Relaxed structures from a DFT study of an O vacancy near the interface of Al2O3 on Al0.25Ga0.75N(0001)

They can include metastable forms and reference structures, such as a clean host or a free molecule. Learned potentials proposed many of the starting structures, and made any amorphous part.

A periodic cell (Al71Ga56H4N75O78, charge +1, net moment 1 μB), relaxed in HSE06:
284
Lattice="11.4785 0 0 -0.4415 11.47 0 -0.3357 -0.4538 23.5157" pbc="T T T"
N 3.488 0.88 0.021
N 5.569 3.176 0.039
N 2.524 3.996 0.123
N 10.947 4.788 0.127
N 7.834 5.491 0.069
N 0.798 10.087 0.069
N 0.354 1.679 0.201
N 8.718 2.397 0.16
N 4.705 6.29 0.2
N 6.914 8.592 0.181
N 6.532 0.162 0.317
N 1.731 7.079 0.281
N 10.034 7.843 0.319
N 3.944 9.327 0.252
N 9.112 10.919 0.328
Al 5.17 1.454 0.732
Ga 2.18 2.176 0.727
Ga 7.342 3.715 0.693
Ga 10.474 2.999 0.757
Ga 4.314 4.464 0.768
Ga 1.22 5.253 0.81
Ga 9.566 5.999 0.808
Ga 6.531 6.764 0.779
Al 3.483 7.572 0.847
Ga 2.565 10.62 0.765
Ga 10.953 11.338 0.809
Al 8.278 0.715 0.883
Ga 0.35 8.346 0.851
Ga 8.661 9.09 0.897
Al 5.661 9.835 0.861
N 5.171 1.392 2.671
N 2.154 2.166 2.698
N 10.515 2.965 2.705
N 7.394 3.724 2.685
N 4.316 4.488 2.723
N 6.52 6.797 2.731
N 3.4 7.558 2.731
N 5.658 9.888 2.744
N 2.553 10.665 2.721
N 10.948 11.368 2.747
N 8.239 0.679 2.758
N 1.241 5.299 2.758
N 9.61 6.011 2.759
N 0.392 8.303 2.789
N 8.723 9.087 2.811
Al 6.501 0.18 3.334
Al 3.444 0.928 3.334
Ga 0.367 1.694 3.347
Ga 8.732 2.472 3.345
Ga 5.637 3.191 3.318
Ga 2.552 3.972 3.339
Ga 7.829 5.501 3.35
Ga 4.752 6.281 3.349
Ga 3.869 9.362 3.345
Ga 10.95 4.744 3.371
Al 1.684 7.043 3.367
Ga 10.068 7.804 3.375
Ga 6.951 8.576 3.399
Ga 0.81 10.113 3.389
Ga 9.163 10.887 3.385
N 6.525 0.174 5.235
N 3.413 0.894 5.251
N 0.323 1.718 5.303
N 8.786 2.473 5.301
N 5.651 3.211 5.276
N 2.556 3.971 5.29
N 10.937 4.702 5.33
N 7.817 5.541 5.303
N 4.802 6.311 5.307
N 1.678 7.033 5.263
N 10.043 7.837 5.326
N 6.992 8.559 5.348
N 3.847 9.382 5.296
N 0.835 10.125 5.333
N 9.179 10.838 5.337
Ga -0.08 -0.084 5.944
Ga 8.29 0.679 5.909
Ga 5.184 1.426 5.893
Ga 2.106 2.19 5.934
Al 10.51 2.95 5.923
Ga 7.422 3.731 5.904
Ga 4.329 4.503 5.885
Ga 1.237 5.251 5.927
Ga 9.612 6.021 5.899
Al 6.538 6.803 5.898
Ga 3.439 7.578 5.91
Ga 0.362 8.325 5.914
Al 8.739 9.085 5.913
Ga 5.639 9.865 5.906
Al 2.561 10.629 5.913
N 5.176 1.444 7.848
N 10.508 2.892 7.83
N 4.289 4.494 7.831
N 9.637 6.007 7.841
N 6.55 6.805 7.788
N 8.758 9.102 7.811
N 2.583 10.605 7.816
N -0.04 -0.054 7.903
N 8.291 0.707 7.869
N 2.075 2.228 7.916
N 7.451 3.7 7.859
N 1.278 5.225 7.899
N 3.45 7.617 7.869
N 0.376 8.313 7.863
N 5.598 9.873 7.859
Al 8.761 2.448 8.438
Ga 5.645 3.233 8.43
Ga 10.939 4.703 8.446
Ga 7.861 5.521 8.442
Ga 4.78 6.296 8.408
Ga 10.08 7.799 8.445
Ga 6.97 8.612 8.422
Ga 6.514 0.189 8.491
Ga 3.413 0.918 8.492
Al 0.344 1.689 8.515
Al 2.589 3.971 8.466
Ga 1.695 7.044 8.491
Al 3.869 9.375 8.459
Ga 0.827 10.092 8.513
Ga 9.207 10.894 8.464
N 8.787 2.47 10.326
N 4.805 6.28 10.335
N 5.626 3.269 10.373
N 2.673 3.982 10.389
N 10.928 4.663 10.396
N 7.841 5.536 10.404
N 10.096 7.786 10.385
N 6.953 8.688 10.373
N 3.867 9.409 10.362
N 9.231 10.897 10.412
N 6.476 0.197 10.462
N 3.39 0.888 10.467
N 0.321 1.683 10.473
N 1.71 7.014 10.48
N 0.87 10.045 10.486
Ga 7.428 3.718 10.903
Ga 1.245 5.185 10.888
Ga 8.776 9.111 10.916
Ga 8.299 0.689 11.037
Ga 5.143 1.512 11.014
Ga 2.106 2.223 11.025
Al 10.468 2.932 11.008
Al 4.404 4.561 10.971
Ga 6.546 6.861 10.955
Ga 3.513 7.588 10.951
Al 5.606 9.9 10.975
Ga -0.04 -0.171 11.131
Ga 9.623 6.004 11.075
Ga 0.359 8.254 11.107
Al 2.569 10.602 11.099
H 8.336 0.733 12.579
O 4.726 4.756 12.745
O 1.069 4.959 12.732
O 5.35 9.855 12.726
O 4.761 2.019 12.845
O 7.35 3.415 12.755
O 6.691 7.285 12.765
O 3.897 7.447 12.758
O 9.09 9.044 12.754
O 10.402 2.955 12.853
O 2.611 10.794 12.904
O 1.897 2.392 12.964
O 0.206 7.895 13.039
O -0.211 10.776 12.958
Al 5.691 3.394 13.61
Al 0.531 3.462 13.612
Al 8.082 7.925 13.603
Al 8.762 2.859 13.743
Al 5.278 8.257 13.699
Al 3.951 6.009 13.797
Al 0.739 6.353 13.78
Al 10.626 9.283 13.844
Al 4.181 10.7 13.817
Al 3.347 2.155 13.968
Al 1.157 11.19 14.186
O 8.681 1.288 14.624
O 2.352 6.172 14.626
O 10.982 5.446 14.655
O 5.531 0.366 14.819
O 4.125 3.544 14.839
O 9.338 7.456 14.757
O 6.891 8.636 14.8
O 5.087 6.765 14.896
O 4.203 9.281 14.859
O 3.076 0.71 15.001
O 0.415 0.815 15.041
O 6.647 2.886 15.079
O 8.945 3.977 15.057
Al 9.227 5.716 15.121
O 0.709 9.676 15.116
O 9.466 10.155 15.088
Al 10.148 0.431 15.254
Al 7.026 1.075 15.427
O 0.812 3.365 15.359
O 7.431 5.799 15.69
Al 7.999 9.565 15.888
Al 6.456 7.235 16.023
Al 7.396 4.069 16.243
Al -0.083 4.73 16.305
Al 4.492 0.748 16.356
Al 2.328 6.357 16.403
O 7.295 11.042 16.425
Al 0.537 1.924 16.546
Al 4.304 3.849 16.592
Al 3.992 9.031 16.558
O 2.471 8.108 16.714
O 10.303 1.261 16.778
Al 0.946 9.115 16.767
O 9.709 5.739 16.901
O 0.724 6.132 16.892
O 6.134 1.329 17.027
O 7.972 8.178 16.984
O 3.792 2.255 17.141
Al 9.574 7.477 17.196
O 5.274 7.942 17.223
O 5.876 4.34 17.284
O 3.245 5.128 17.271
O 10.755 8.776 17.336
O 3.933 10.658 17.297
O -0.22 3.41 17.527
O 8.482 3.684 17.667
Al 7.15 0.307 17.943
Al 9.61 2.372 17.941
O 1.482 1.325 17.986
O 1.52 9.805 18.353
Al 9.044 5.176 18.623
O 8.475 1.117 18.658
Al 3.27 2.239 18.833
O 9.676 7.105 18.972
Al 5.043 7.584 18.956
Al 10.304 9.283 19.047
Al 1.526 -0.07 19.104
Al 5.849 4.525 19.101
O 5.893 10.709 19.084
O 2.093 3.595 19.196
Al 2.901 5.226 19.246
O 3.717 8.738 19.246
O 8.677 10.031 19.209
Al 4.074 10.572 19.22
O -0.637 10.969 19.222
Al 0.272 3.365 19.328
O 4.624 5.916 19.3
O 1.666 6.566 19.365
O 3.377 0.52 19.459
O 10.538 2.081 19.474
O 10.64 4.84 19.486
Al 1.929 8.371 19.528
Al 9.827 0.421 19.585
O 4.762 3.169 19.56
O 7.501 5.09 19.593
Al -0.187 6.563 19.728
Al 7.101 9.611 19.728
O 6.482 8.021 19.793
O 0.114 8.424 19.964
O 1.584 -0.355 21.025
O 6.702 2.006 21.228
O 0.536 3.526 21.212
O 3.025 5.034 21.171
O 3.972 10.528 21.183
O 9.272 0.531 21.3
O 2.043 8.584 21.345
O 3.379 2.19 21.432
Al 5.207 2.841 21.449
O 5.769 4.675 21.413
O 8.926 3.765 21.48
Al 7.569 5.035 21.543
O 10.802 6.271 21.471
O 7.228 9.67 21.493
Al 3.169 0.367 21.568
O 7.999 6.834 21.602
O 4.809 7.555 21.582
O 10.011 9.197 21.604
Al 10.584 4.45 21.74
Al 0.479 9.519 21.651
Al 8.314 2.04 21.787
Al 2.225 3.55 21.761
Al 6.612 7.988 21.756
Al 4.446 5.81 21.852
Al 3.662 8.921 21.906
Al 9.61 7.453 22.01
Al 8.736 10.393 22.029
H 0.013 1.204 22.698
H 6.225 -0.31 22.809
H 1.367 6.645 22.778

A periodic cell (Al71Ga56H4N75O78), relaxed in HSE06:
284
Lattice="11.4785 0 0 -0.4415 11.47 0 -0.3357 -0.4538 23.5157" pbc="T T T"
N 3.488 0.882 0.017
N 5.571 3.177 0.04
N 2.526 3.997 0.12
N 10.948 4.792 0.118
N 7.838 5.492 0.068
N 0.799 10.09 0.066
N 0.355 1.68 0.203
N 8.722 2.396 0.157
N 4.706 6.288 0.204
N 6.916 8.592 0.184
N 6.532 0.162 0.319
N 1.732 7.08 0.281
N 10.037 7.842 0.325
N 3.943 9.327 0.252
N 9.111 10.92 0.328
Al 5.17 1.455 0.731
Ga 2.18 2.177 0.728
Ga 7.345 3.716 0.691
Ga 10.475 3.003 0.756
Ga 4.315 4.463 0.77
Ga 1.22 5.254 0.808
Ga 9.568 5.998 0.81
Ga 6.534 6.763 0.781
Al 3.483 7.572 0.85
Ga 2.563 10.621 0.764
Ga 10.953 11.339 0.811
Al 8.28 0.716 0.885
Ga 0.352 8.351 0.855
Ga 8.662 9.091 0.9
Al 5.66 9.834 0.862
N 5.169 1.393 2.673
N 2.152 2.169 2.701
N 10.514 2.969 2.705
N 7.394 3.725 2.686
N 4.314 4.49 2.726
N 6.52 6.798 2.733
N 3.397 7.56 2.735
N 5.657 9.89 2.747
N 2.55 10.668 2.722
N 8.239 0.681 2.76
N 1.238 5.302 2.757
N 9.61 6.013 2.76
N 0.392 8.307 2.792
N 8.722 9.09 2.814
N 10.946 11.37 2.751
Al 6.5 0.182 3.34
Al 3.441 0.931 3.339
Ga 5.636 3.193 3.322
Ga 2.548 3.976 3.347
Ga 0.364 1.698 3.356
Ga 8.733 2.475 3.353
Ga 10.948 4.747 3.38
Ga 7.829 5.502 3.356
Ga 4.751 6.283 3.355
Al 1.681 7.044 3.376
Ga 10.067 7.806 3.382
Ga 6.951 8.578 3.406
Ga 3.867 9.365 3.35
Ga 0.807 10.115 3.399
Ga 9.161 10.889 3.394
N 6.524 0.178 5.24
N 3.408 0.898 5.255
N 0.316 1.723 5.311
N 8.785 2.477 5.309
N 5.648 3.215 5.278
N 2.548 3.978 5.296
N 10.931 4.707 5.334
N 7.814 5.544 5.305
N 4.799 6.315 5.31
N 1.67 7.036 5.271
N 10.04 7.84 5.329
N 3.844 9.387 5.3
N 0.83 10.128 5.342
N 9.176 10.84 5.344
N 6.992 8.562 5.354
Ga 8.289 0.682 5.923
Ga 5.18 1.43 5.901
Ga 2.101 2.195 5.944
Al 10.507 2.961 5.944
Ga 7.42 3.736 5.917
Ga 4.324 4.507 5.893
Ga 9.609 6.026 5.918
Al 6.537 6.805 5.91
Ga 3.433 7.581 5.918
Ga 0.353 8.326 5.936
Al 8.739 9.086 5.93
Ga 5.637 9.868 5.916
Al 2.556 10.632 5.923
Ga -0.085 -0.08 5.961
Ga 1.225 5.255 5.951
N 10.504 2.908 7.849
N 4.28 4.498 7.833
N 9.63 6.015 7.849
N 6.547 6.808 7.795
N 8.76 9.103 7.822
N 2.578 10.61 7.824
N -0.047 -0.048 7.917
N 8.291 0.709 7.881
N 5.169 1.449 7.852
N 2.068 2.232 7.921
N 7.447 3.704 7.865
N 1.261 5.23 7.92
N 3.444 7.624 7.871
N 0.363 8.316 7.88
N 5.596 9.877 7.865
Ga 5.64 3.24 8.438
Ga 4.775 6.301 8.414
Ga 6.974 8.615 8.437
Ga 6.51 0.195 8.499
Ga 3.405 0.925 8.505
Al 0.335 1.699 8.532
Al 8.758 2.455 8.454
Al 2.579 3.978 8.479
Ga 10.91 4.728 8.52
Ga 7.866 5.528 8.48
Ga 1.689 7.051 8.508
Ga 10.069 7.789 8.506
Al 3.866 9.38 8.468
Ga 0.82 10.094 8.531
Ga 9.203 10.889 8.492
N 8.784 2.475 10.338
N 4.788 6.284 10.334
N 5.617 3.272 10.376
N 2.663 3.989 10.392
N 7.83 5.538 10.413
N 10.079 7.78 10.431
N 6.957 8.693 10.378
N 3.868 9.417 10.369
N 9.225 10.896 10.442
N 6.471 0.206 10.466
N 3.38 0.896 10.476
N 0.314 1.691 10.483
N 10.892 4.698 10.462
N 1.708 7.027 10.489
N 0.87 10.051 10.499
Ga 7.423 3.733 10.91
Ga 1.222 5.195 10.892
Ga 8.295 0.699 11.045
Ga 5.135 1.519 11.021
Ga 2.095 2.237 11.045
Al 10.466 2.955 11.025
Al 4.395 4.566 10.976
Ga 6.538 6.854 10.951
Ga 3.51 7.595 10.966
Ga 8.779 9.105 10.974
Al 5.615 9.902 10.973
Ga -0.041 -0.164 11.148
Ga 0.341 8.252 11.119
Al 2.569 10.607 11.109
Ga 9.52 6.049 11.402
H 8.323 0.745 12.587
O 4.733 4.758 12.746
O 1.134 4.974 12.734
O 6.683 7.28 12.744
O 5.386 9.862 12.721
O 4.749 2.028 12.847
O 7.344 3.388 12.756
O 3.923 7.466 12.766
O 9.116 8.999 12.817
O 10.413 2.949 12.867
O 2.636 10.799 12.915
O 1.885 2.408 12.979
O -0.195 10.781 12.97
O 0.244 7.904 13.062
Al 5.693 3.392 13.613
Al 0.522 3.518 13.643
Al 8.221 7.684 13.552
Al 8.767 2.833 13.728
Al 5.364 8.248 13.685
Al 3.98 6.026 13.794
Al 0.784 6.361 13.779
Al 4.214 10.679 13.805
Al 10.648 9.286 13.874
Al 3.338 2.17 13.975
Al 1.615 -0.264 14.194
O 8.684 1.268 14.622
O 11.05 5.366 14.615
O 2.387 6.181 14.632
O 5.526 0.373 14.807
O 4.135 3.547 14.844
O 6.977 8.548 14.751
O 5.117 6.749 14.906
O 9.487 7.491 14.943
O 4.274 9.272 14.857
O 3.07 0.734 15.019
Al 9.29 5.661 15.005
O 0.425 0.814 15.056
O 6.653 2.882 15.084
O 8.979 3.923 15.059
O 0.759 9.69 15.116
O 9.504 10.169 15.105
Al 10.16 0.437 15.261
Al 7.031 1.063 15.417
O 0.848 3.356 15.387
O 7.489 5.795 15.62
Al 8.02 9.53 15.828
Al 6.505 7.226 16.009
Al 7.439 4.071 16.218
Al 4.497 0.747 16.347
Al -0.074 4.724 16.322
Al 2.354 6.357 16.402
O 7.284 10.998 16.39
Al 4.032 9.021 16.546
Al 0.551 1.922 16.552
Al 4.328 3.853 16.589
O 2.507 8.107 16.712
O 10.31 1.271 16.782
O 9.751 5.677 16.844
Al 0.987 9.119 16.758
O 0.742 6.142 16.864
O 6.148 1.307 17.021
Al 9.627 7.46 16.971
O 7.987 8.174 16.98
O 3.817 2.259 17.147
O 5.304 7.932 17.219
O 5.903 4.365 17.264
O 3.257 5.12 17.281
O 10.798 8.766 17.286
O 3.942 10.65 17.288
O -0.202 3.404 17.545
O 8.484 3.684 17.674
Al 7.165 0.266 17.915
Al 9.609 2.37 17.949
O 1.5 1.322 17.996
O 1.548 9.8 18.356
O 8.483 1.089 18.641
Al 9.066 5.213 18.58
Al 3.274 2.233 18.829
O 9.712 7.099 18.862
Al 5.055 7.576 18.945
Al 10.289 9.228 18.972
Al 1.522 -0.084 19.099
Al 5.871 4.531 19.081
O 5.899 10.688 19.074
O 2.101 3.588 19.21
Al 2.911 5.221 19.242
O 8.683 10.009 19.211
Al 4.078 10.561 19.208
O -0.637 10.931 19.183
Al 0.274 3.355 19.334
O 4.635 5.912 19.302
O 3.727 8.724 19.253
O 1.67 6.56 19.356
O 3.39 0.515 19.464
O 10.543 2.062 19.479
O 10.639 4.833 19.491
Al 1.93 8.364 19.523
Al 9.836 0.39 19.568
O 4.778 3.176 19.554
O 7.517 5.104 19.583
Al -0.194 6.565 19.695
Al 7.107 9.593 19.722
O 6.482 8.007 19.806
O 0.105 8.421 19.947
O 1.577 -0.353 21.017
O 6.707 2 21.23
O 0.538 3.522 21.215
O 3.032 5.034 21.173
O 3.972 10.521 21.184
O 9.278 0.521 21.29
O 2.035 8.583 21.341
O 3.387 2.191 21.428
Al 5.215 2.845 21.437
O 5.78 4.676 21.418
O 8.927 3.762 21.479
Al 7.579 5.038 21.528
O 10.799 6.279 21.453
O 7.23 9.666 21.491
Al 3.173 0.365 21.554
O 8.006 6.837 21.605
O 4.809 7.553 21.594
O 10.017 9.193 21.623
Al 0.467 9.517 21.637
Al 10.584 4.457 21.721
Al 8.322 2.034 21.781
Al 2.23 3.549 21.754
Al 6.612 7.986 21.757
Al 4.454 5.807 21.854
Al 3.657 8.916 21.903
Al 9.617 7.454 22.017
Al 8.739 10.388 22.027
H 0.013 1.205 22.7
H 6.225 -0.311 22.811
H 1.367 6.65 22.779

A periodic cell (Al71Ga56H4N75O78, charge -1, net moment 1 μB), relaxed in HSE06:
284
Lattice="11.4785 0 0 -0.4415 11.47 0 -0.3357 -0.4538 23.5157" pbc="T T T"
N 3.491 0.881 0.01
N 5.571 3.177 0.028
N 2.526 3.996 0.117
N 10.949 4.793 0.118
N 7.838 5.492 0.061
N 0.799 10.09 0.06
N 0.355 1.681 0.199
N 8.721 2.395 0.152
N 4.706 6.288 0.2
N 6.915 8.592 0.18
N 6.532 0.162 0.317
N 1.734 7.08 0.278
N 10.037 7.844 0.323
N 3.945 9.327 0.251
N 9.111 10.921 0.327
Al 5.17 1.456 0.729
Ga 2.18 2.175 0.729
Ga 7.346 3.716 0.692
Ga 10.475 3.002 0.757
Ga 4.315 4.462 0.77
Ga 1.221 5.254 0.811
Ga 9.568 5.999 0.812
Ga 6.534 6.763 0.782
Ga 2.563 10.622 0.765
Ga 10.955 11.34 0.812
Al 8.279 0.717 0.885
Al 3.483 7.572 0.851
Ga 0.354 8.351 0.855
Ga 8.662 9.092 0.902
Al 5.662 9.835 0.863
N 5.169 1.394 2.67
N 2.153 2.168 2.701
N 10.513 2.969 2.705
N 7.393 3.726 2.684
N 4.314 4.49 2.724
N 6.519 6.8 2.733
N 3.397 7.561 2.734
N 5.658 9.891 2.747
N 2.55 10.669 2.722
N 8.237 0.683 2.76
N 1.238 5.304 2.759
N 9.608 6.014 2.762
N 0.392 8.307 2.793
N 8.722 9.09 2.815
N 10.946 11.371 2.752
Al 6.5 0.182 3.341
Al 3.442 0.931 3.34
Ga 5.636 3.194 3.324
Ga 2.548 3.976 3.349
Ga 0.364 1.698 3.359
Ga 8.733 2.477 3.356
Ga 10.947 4.747 3.383
Ga 7.828 5.503 3.36
Ga 4.751 6.283 3.357
Al 1.681 7.045 3.378
Ga 10.067 7.806 3.386
Ga 6.951 8.578 3.409
Ga 3.867 9.366 3.353
Ga 0.807 10.116 3.401
Ga 9.161 10.89 3.397
N 6.525 0.177 5.242
N 3.409 0.897 5.257
N 0.316 1.723 5.316
N 8.786 2.477 5.313
N 5.648 3.214 5.282
N 2.549 3.978 5.3
N 10.931 4.707 5.339
N 7.813 5.545 5.311
N 4.8 6.316 5.315
N 1.67 7.036 5.275
N 10.039 7.84 5.335
N 3.844 9.387 5.304
N 0.83 10.129 5.346
N 9.175 10.838 5.349
N 6.992 8.562 5.359
Ga 8.29 0.682 5.926
Ga 5.181 1.43 5.903
Ga 2.101 2.195 5.946
Al 10.507 2.961 5.948
Ga 7.42 3.736 5.921
Ga 4.324 4.507 5.896
Ga 9.609 6.026 5.922
Al 6.537 6.806 5.915
Ga 3.433 7.581 5.922
Ga 0.353 8.327 5.939
Al 8.739 9.086 5.934
Ga 5.637 9.868 5.919
Al 2.557 10.632 5.925
Ga -0.086 -0.08 5.964
Ga 1.225 5.254 5.954
N 4.279 4.498 7.84
N 6.546 6.809 7.802
N 8.76 9.103 7.829
N 2.579 10.61 7.827
N -0.047 -0.047 7.924
N 8.29 0.709 7.888
N 5.169 1.449 7.858
N 2.067 2.233 7.928
N 10.503 2.909 7.856
N 7.447 3.705 7.873
N 1.26 5.23 7.928
N 9.629 6.016 7.856
N 3.443 7.625 7.878
N 0.362 8.317 7.887
N 5.595 9.877 7.871
Ga 5.639 3.24 8.441
Ga 4.773 6.301 8.416
Ga 6.973 8.616 8.44
Ga 6.51 0.195 8.503
Ga 3.404 0.925 8.507
Al 0.335 1.7 8.535
Al 8.757 2.455 8.457
Al 2.578 3.978 8.482
Ga 10.91 4.728 8.523
Ga 7.865 5.528 8.483
Ga 1.688 7.051 8.512
Ga 10.068 7.789 8.511
Al 3.866 9.381 8.472
Ga 0.82 10.095 8.533
Ga 9.202 10.89 8.495
N 8.783 2.476 10.343
N 4.787 6.284 10.34
N 5.616 3.271 10.383
N 2.664 3.988 10.398
N 7.831 5.538 10.42
N 10.078 7.779 10.439
N 6.956 8.693 10.384
N 3.869 9.418 10.375
N 9.225 10.896 10.449
N 6.473 0.206 10.473
N 3.38 0.894 10.483
N 0.312 1.692 10.488
N 10.889 4.7 10.471
N 1.707 7.026 10.498
N 0.87 10.051 10.505
Ga 7.421 3.732 10.911
Ga 1.222 5.195 10.893
Ga 8.296 0.699 11.046
Ga 5.134 1.517 11.024
Ga 2.094 2.235 11.044
Al 10.466 2.955 11.026
Al 4.394 4.566 10.978
Ga 6.537 6.855 10.951
Ga 3.509 7.596 10.968
Ga 8.778 9.106 10.978
Al 5.616 9.902 10.976
Ga -0.04 -0.164 11.15
Ga 0.341 8.253 11.123
Al 2.569 10.607 11.113
Ga 9.519 6.048 11.402
H 8.327 0.757 12.589
O 1.134 4.971 12.738
O 6.679 7.279 12.746
O 5.388 9.861 12.725
O 7.343 3.389 12.76
O 4.733 4.759 12.751
O 3.922 7.468 12.771
O 9.112 8.998 12.823
O 4.749 2.028 12.855
O 10.412 2.948 12.871
O 2.635 10.797 12.923
O 1.885 2.405 12.984
O -0.198 10.777 12.976
O 0.24 7.902 13.071
Al 8.221 7.675 13.549
Al 5.692 3.393 13.615
Al 0.523 3.514 13.642
Al 8.767 2.831 13.726
Al 5.365 8.246 13.686
Al 3.979 6.026 13.796
Al 0.784 6.359 13.78
Al 4.216 10.677 13.807
Al 10.645 9.281 13.878
Al 3.337 2.17 13.979
Al 1.613 -0.265 14.194
O 8.68 1.269 14.626
O 11.048 5.368 14.616
O 2.386 6.18 14.633
O 5.524 0.372 14.81
O 4.134 3.548 14.848
O 6.977 8.545 14.752
O 5.116 6.747 14.909
O 4.276 9.271 14.86
O 3.067 0.737 15.026
Al 9.288 5.663 14.997
O 9.49 7.497 14.95
O 0.423 0.816 15.052
O 6.65 2.882 15.088
O 8.977 3.924 15.057
O 0.759 9.692 15.12
O 9.502 10.17 15.108
Al 10.159 0.437 15.259
Al 7.028 1.063 15.419
O 0.847 3.357 15.386
O 7.488 5.796 15.618
Al 8.018 9.528 15.828
Al 6.505 7.225 16.009
Al 7.439 4.072 16.219
Al -0.078 4.723 16.32
Al 4.493 0.748 16.35
Al 2.352 6.356 16.403
O 7.28 10.995 16.388
Al 0.55 1.921 16.55
Al 4.031 9.02 16.549
Al 4.33 3.853 16.593
O 2.506 8.106 16.71
O 10.308 1.27 16.778
O 9.748 5.678 16.841
Al 0.986 9.121 16.76
O 0.74 6.139 16.865
O 6.148 1.306 17.024
Al 9.628 7.461 16.966
O 7.985 8.172 16.98
O 3.818 2.26 17.153
O 5.305 7.931 17.219
O 5.905 4.366 17.267
O 3.258 5.121 17.279
O 10.798 8.767 17.285
O 3.943 10.649 17.287
O -0.204 3.4 17.54
O 8.485 3.683 17.671
Al 7.167 0.263 17.916
Al 9.61 2.369 17.947
O 1.494 1.315 17.987
O 1.55 9.8 18.353
O 8.484 1.089 18.636
Al 9.066 5.215 18.576
Al 3.285 2.237 18.84
O 9.713 7.105 18.857
Al 5.056 7.576 18.946
Al 10.285 9.221 18.974
Al 1.52 -0.084 19.096
Al 5.874 4.533 19.088
O 5.899 10.687 19.073
O 2.101 3.588 19.199
Al 2.912 5.22 19.242
O 3.727 8.724 19.242
O 8.679 10.01 19.197
Al 4.077 10.56 19.209
O -0.638 10.926 19.179
Al 0.273 3.357 19.332
O 4.635 5.912 19.295
O 1.674 6.56 19.352
O 3.392 0.515 19.456
O 10.545 2.06 19.474
O 10.642 4.838 19.474
Al 1.932 8.364 19.521
Al 9.837 0.388 19.565
O 4.781 3.177 19.552
O 7.522 5.108 19.578
Al -0.193 6.565 19.691
Al 7.108 9.593 19.721
O 6.485 8.006 19.801
O 0.108 8.418 19.941
O 1.579 -0.354 21.009
O 6.711 2.004 21.218
O 0.538 3.53 21.207
O 3.035 5.031 21.166
O 3.972 10.519 21.175
O 9.276 0.519 21.283
O 2.038 8.585 21.335
O 3.383 2.191 21.414
Al 5.218 2.844 21.444
O 5.782 4.678 21.406
O 10.797 6.277 21.446
O 8.931 3.762 21.472
Al 7.582 5.04 21.53
O 7.232 9.666 21.487
Al 3.172 0.365 21.555
O 8.008 6.84 21.599
O 4.808 7.553 21.584
O 10.015 9.193 21.611
Al 0.468 9.517 21.636
Al 10.586 4.457 21.731
Al 8.324 2.035 21.779
Al 2.229 3.55 21.756
Al 6.613 7.986 21.759
Al 4.455 5.807 21.854
Al 3.658 8.916 21.906
Al 9.618 7.455 22.016
Al 8.74 10.389 22.028
H 0.014 1.204 22.695
H 6.226 -0.311 22.809
H 1.369 6.649 22.775
